Relaxed structures: Im-3m Na(110) on Pm-3n V3Sn(100)

6 cells of Na(110) on 3 of V3Sn(100), with [1-1-1] along [011]; the film is strained by +2.0% and −3.8% in the plane and +0.6% along its normal. The learned potential PET-MAD placed the film on the substrate, for up to three pairs of terminations. DFT then relaxed up to 6 Å on each side of the interface, with the rest of the substrate held and the rest of the film rigid, and the same atoms of each slab alone.

The interface (24 Na, 15 Sn and 45 V atoms), relaxed in r2SCAN+rVV10:
84
Lattice="4.9276 4.9276 0 -9.8552 4.9276 0 0 0 35.84" pbc="T T F"
V -0.025 2.463 6.764
V -4.953 7.391 6.764
V -0.026 7.391 6.764
Sn -9.85 4.926 7.69
Sn -4.923 4.926 7.69
Sn 0.005 4.926 7.69
V -2.46 1.407 7.839
V -2.46 3.518 7.83
V 2.467 3.518 7.83
V -7.388 6.334 7.839
V -2.46 6.334 7.839
V -2.46 8.445 7.83
V -4.918 2.462 8.954
V 0.009 2.462 8.954
V -4.918 7.39 8.954
Sn -2.454 2.466 10.319
V -8.627 4.929 10.274
V -6.142 4.931 10.269
V -3.699 4.929 10.274
V -1.214 4.931 10.269
V 1.228 4.929 10.274
V 3.714 4.931 10.269
Sn -7.382 7.393 10.319
Sn -2.454 7.393 10.319
V -4.919 2.465 11.517
V 0.009 2.465 11.517
V -4.919 7.392 11.517
Sn 0 0 12.73
V -2.464 1.232 12.73
V -7.391 3.696 12.73
V -2.464 3.696 12.73
V 2.464 3.696 12.73
Sn -4.928 4.928 12.73
Sn 0 4.928 12.73
V -7.391 6.16 12.73
V -2.464 6.16 12.73
V -0.026 2.465 13.956
V -4.949 7.391 13.961
V -0.03 7.39 13.954
Sn -2.496 2.465 15.109
Sn 2.435 2.463 15.114
Sn -2.493 7.389 15.114
V -6.168 4.929 15.225
V -1.238 4.929 15.228
V 3.687 4.931 15.236
V -8.676 4.924 15.308
V -3.75 4.927 15.3
V 1.176 4.925 15.296
V -0.047 2.462 16.489
V -4.968 7.393 16.502
V -0.045 7.387 16.486
V -2.57 1.288 17.478
V -2.573 3.622 17.494
V 2.354 3.622 17.499
V -7.499 6.24 17.505
V -2.58 6.175 17.466
V -2.593 8.603 17.461
Sn -5.043 4.918 17.856
Sn -0.106 4.924 17.852
Sn 4.811 4.936 17.873
Na 0.045 2.517 19.831
Na -5.135 7.35 19.825
Na -0.145 7.377 19.792
Na -2.586 4.887 20.448
Na -7.587 4.791 20.474
Na 2.488 5.105 20.471
Na 2.39 2.484 23.171
Na -1.76 3.071 23.318
Na -5.44 4.331 23.306
Na 0.518 5.707 23.326
Na -3.108 6.912 23.277
Na 4.864 4.929 23.354
Na 0.399 2.932 26.284
Na -3.707 3.753 26.284
Na -7.814 4.575 26.284
Na 2.863 5.396 26.284
Na -1.243 6.217 26.284
Na -5.35 7.038 26.284
Na -0.011 0.062 29.258
Na 2.452 2.526 29.258
Na -1.654 3.347 29.258
Na -5.76 4.168 29.258
Na 0.81 5.811 29.258
Na -3.297 6.632 29.258

The slab of Pm-3n V3Sn(100) alone (15 Sn and 45 V atoms), relaxed in r2SCAN+rVV10:
60
Lattice="4.9276 4.9276 0 -9.8552 4.9276 0 0 0 25.6" pbc="T T F"
V -0.025 2.463 7.247
V -4.953 7.391 7.247
V -0.026 7.391 7.247
Sn -9.85 4.926 8.174
Sn -4.923 4.926 8.174
Sn 0.005 4.926 8.174
V -2.46 1.407 8.323
V -2.46 3.518 8.314
V 2.467 3.518 8.314
V -7.388 6.334 8.323
V -2.46 6.334 8.323
V -2.46 8.445 8.314
V -4.918 2.462 9.438
V 0.009 2.462 9.438
V -4.918 7.39 9.438
Sn -2.454 2.466 10.803
V -8.627 4.929 10.758
V -6.142 4.931 10.753
V -3.699 4.929 10.758
V -1.214 4.931 10.753
V 1.228 4.929 10.758
V 3.714 4.931 10.753
Sn -7.382 7.393 10.803
Sn -2.454 7.393 10.803
V -4.919 2.465 12.001
V 0.009 2.465 12.001
V -4.919 7.392 12.001
Sn 0 0 13.214
V -2.464 1.232 13.214
V -7.391 3.696 13.214
V -2.464 3.696 13.214
V 2.464 3.696 13.214
Sn -4.928 4.928 13.214
Sn 0 4.928 13.214
V -7.391 6.16 13.214
V -2.464 6.16 13.214
V -4.926 2.464 14.465
V 0.003 2.464 14.46
V -4.925 7.391 14.46
Sn -2.46 2.466 15.606
Sn -7.389 7.39 15.607
Sn -2.463 7.393 15.608
V -8.66 4.921 15.756
V -6.123 4.934 15.752
V -3.732 4.919 15.757
V -1.193 4.938 15.753
V 1.197 4.92 15.756
V 3.726 4.936 15.752
V -4.921 2.465 16.969
V 0 2.461 16.968
V -4.926 7.393 16.97
V -7.399 3.902 17.873
V -2.471 3.889 17.876
V 2.454 3.895 17.869
V -7.404 5.955 17.872
V -2.475 5.956 17.869
V 2.45 5.968 17.874
Sn -4.934 4.928 18.44
Sn -0.009 4.927 18.441
Sn 4.913 4.927 18.439

The strained slab of Im-3m Na(110) alone (24 Na atoms), relaxed in r2SCAN+rVV10:
24
Lattice="4.9276 4.9276 0 -9.8552 4.9276 0 0 0 22.4" pbc="T T F"
Na 0.442 2.944 6.794
Na -3.669 3.748 6.77
Na -7.766 4.579 6.8
Na 2.914 5.401 6.807
Na -1.218 6.215 6.813
Na -5.307 7.036 6.777
Na 0.038 0.09 9.718
Na 2.505 2.542 9.706
Na -1.642 3.359 9.703
Na -5.715 4.159 9.709
Na 0.837 5.792 9.718
Na -3.284 6.638 9.713
Na 0.437 2.95 12.656
Na -3.67 3.771 12.656
Na -7.776 4.592 12.656
Na 2.901 5.413 12.656
Na -1.206 6.235 12.656
Na -5.312 7.056 12.656
Na 0.026 0.079 15.63
Na 2.49 2.543 15.63
Na -1.616 3.364 15.63
Na -5.723 4.185 15.63
Na 0.848 5.828 15.63
Na -3.259 6.649 15.63

The interface (24 Na, 15 Sn and 45 V atoms), relaxed in r2SCAN+rVV10:
84
Lattice="4.9276 4.9276 0 -9.8552 4.9276 0 0 0 35.84" pbc="T T F"
Sn -2.469 2.446 6.976
Sn -7.396 7.374 6.976
Sn -2.469 7.374 6.976
V -8.906 4.91 7.191
V -5.885 4.912 7.191
V -3.979 4.91 7.191
V -0.957 4.912 7.191
V 0.949 4.91 7.191
V 3.971 4.912 7.191
V -0.003 2.452 8.308
V -4.931 7.38 8.308
V -0.003 7.38 8.308
V -2.469 3.655 9.541
V 2.459 3.655 9.541
V -2.469 8.583 9.541
V -2.469 1.254 9.551
V -7.396 6.181 9.551
V -2.469 6.181 9.551
Sn -4.93 4.913 9.677
Sn -0.003 4.913 9.677
Sn -4.93 9.841 9.677
V -0.001 2.45 10.787
V -4.928 7.378 10.787
V -0.001 7.378 10.787
Sn -2.464 2.464 12.05
Sn 2.464 2.464 12.05
V -8.623 4.928 12.05
V -6.16 4.928 12.05
V -3.696 4.928 12.05
V -1.232 4.928 12.05
V 1.232 4.928 12.05
V 3.696 4.928 12.05
Sn -2.464 7.391 12.05
V 0 7.39 13.247
V 0.014 2.438 13.287
V -4.941 7.389 13.284
Sn 0.023 4.91 14.44
Sn -4.928 9.839 14.448
V -2.449 1.265 14.543
Sn -4.947 4.931 14.458
V -7.417 6.19 14.537
V -2.456 6.154 14.54
V 2.484 3.636 14.552
V -2.472 3.68 14.555
V -2.468 8.569 14.566
V 0.027 2.459 15.815
V -4.975 7.386 15.822
V 0.001 7.383 15.819
V -3.767 4.796 16.849
V -8.505 4.908 16.772
V 3.543 4.921 16.76
V -1.103 5.026 16.848
V -6 4.828 16.966
V 1.028 4.993 16.973
Sn -2.365 2.503 17.149
Sn -2.574 7.311 17.159
Sn -7.401 7.375 17.193
V -4.93 2.656 18.014
V 0.018 1.354 18.099
V -4.989 8.503 18.105
Na -4.254 5.671 19.816
Na -1.087 4.199 19.852
Na 1.9 6.018 19.996
Na -7.107 3.749 20.052
Na 2.334 2.432 20.318
Na 4.753 4.913 20.991
Na -4.043 3.595 22.844
Na -1.484 6.117 23.004
Na -0.732 2.338 23.2
Na -4.758 7.425 23.173
Na 1.884 4.509 23.296
Na -7.367 5.244 23.346
Na 2.118 2.395 26.15
Na -1.168 4.037 26.15
Na 4.581 4.859 26.15
Na -4.453 5.68 26.15
Na 1.296 6.501 26.15
Na -1.989 8.144 26.15
Na -0.753 1.984 29.123
Na -4.038 3.627 29.123
Na 1.711 4.448 29.123
Na -7.323 5.27 29.123
Na -1.574 6.091 29.123
Na -4.859 7.733 29.123
